Relaxed structures: In0.75Al0.25As0.75Sb0.25/Al0.75Ga0.25As0.25Sb0.75 on GaSb(001)

Each layer is strained to the substrate's lattice, and an alloy is one quasirandom cell.

A superlattice of the two layers (Al22As24Ga8In18Sb24), relaxed in r2SCAN:
96
Lattice="8.6394 0 0 0 8.6394 0 0 0 36.0495" pbc="T T T"
In 0.124 4.323 0.736
Al 4.184 4.323 0.672
Al 4.32 8.636 0.79
In 8.61 8.632 0.814
As 2.284 4.333 2.234
Sb 6.369 4.325 2.192
As 2.254 8.627 2.171
As 6.362 8.633 2.223
In 2.204 2.13 3.705
In 6.435 2.074 3.834
In 2.222 6.512 3.761
In 6.424 6.566 3.859
As 0.044 2.144 5.231
As 4.268 2.044 5.332
As 0.033 6.495 5.264
As 4.288 6.585 5.418
In 0.081 0.012 6.803
Al 4.225 0.035 6.761
In 0.07 4.308 6.771
In 4.259 4.277 6.761
As 2.289 0.025 8.253
Sb 6.359 0.118 8.346
As 2.186 4.302 8.345
Sb 6.463 4.207 8.442
In 2.311 6.515 9.781
In 2.221 2.129 9.865
In 6.31 6.508 9.972
Al 6.427 2.133 10.078
As 8.595 2.114 11.295
Sb 0.046 6.507 11.37
As 4.362 2.142 11.508
As 4.248 6.497 11.599
Al 4.236 4.299 12.84
Al 4.306 0.022 12.919
In 0.094 4.2 12.885
In 0.007 0.102 12.984
As 6.36 0.024 14.342
As 2.282 4.28 14.34
As 2.279 0.04 14.353
Sb 6.388 4.305 14.39
In 2.201 6.48 15.838
In 2.229 2.161 15.915
In 6.435 2.048 16.014
In 6.462 6.599 15.974
As 0.043 2.13 17.433
As 0.052 6.512 17.42
As 4.295 2.13 17.543
As 4.286 6.511 17.481
Ga 0.002 4.318 18.719
Al 4.325 4.329 18.725
Al 0.129 0.004 18.776
Ga 4.211 8.63 18.851
Sb 2.161 4.322 20.234
Sb 6.492 8.635 20.218
As 2.151 0.004 20.251
Sb 6.484 4.32 20.273
Ga 2.164 2.073 21.668
Al 2.164 6.589 21.667
Ga 6.47 2.123 21.769
Al 6.473 6.512 21.795
Sb 0.032 2.121 23.231
Sb 4.282 2.124 23.281
Sb 0.041 6.522 23.251
Sb 4.275 6.518 23.3
Al 0.019 4.318 24.715
Al 0.107 0.005 24.833
Al 4.298 4.317 24.801
Al 4.2 0.005 24.912
As 2.106 0.002 26.311
Sb 6.518 0.004 26.291
Sb 2.116 4.316 26.314
Sb 6.522 4.318 26.306
Al 2.039 2.053 27.743
Al 2.039 6.585 27.742
Al 6.611 2.137 27.85
Al 6.611 6.503 27.848
As 0.042 2.125 29.239
Sb 4.289 2.111 29.188
As 0.042 6.515 29.244
Sb 4.29 6.524 29.194
Al 0.086 0.006 30.638
Ga 0.047 4.313 30.567
Al 4.288 4.312 30.645
Ga 4.231 0.003 30.764
As 2.136 0.006 32.105
Sb 6.498 4.313 32.105
Sb 6.487 0.006 32.155
Sb 2.148 4.312 32.175
Ga 2.163 2.029 33.577
Al 2.166 6.622 33.561
Ga 6.458 2.169 33.667
Al 6.457 6.469 33.671
Sb 0.02 2.128 35.101
Sb 0.026 6.509 35.094
Sb 4.28 2.124 35.2
Sb 4.275 6.517 35.204
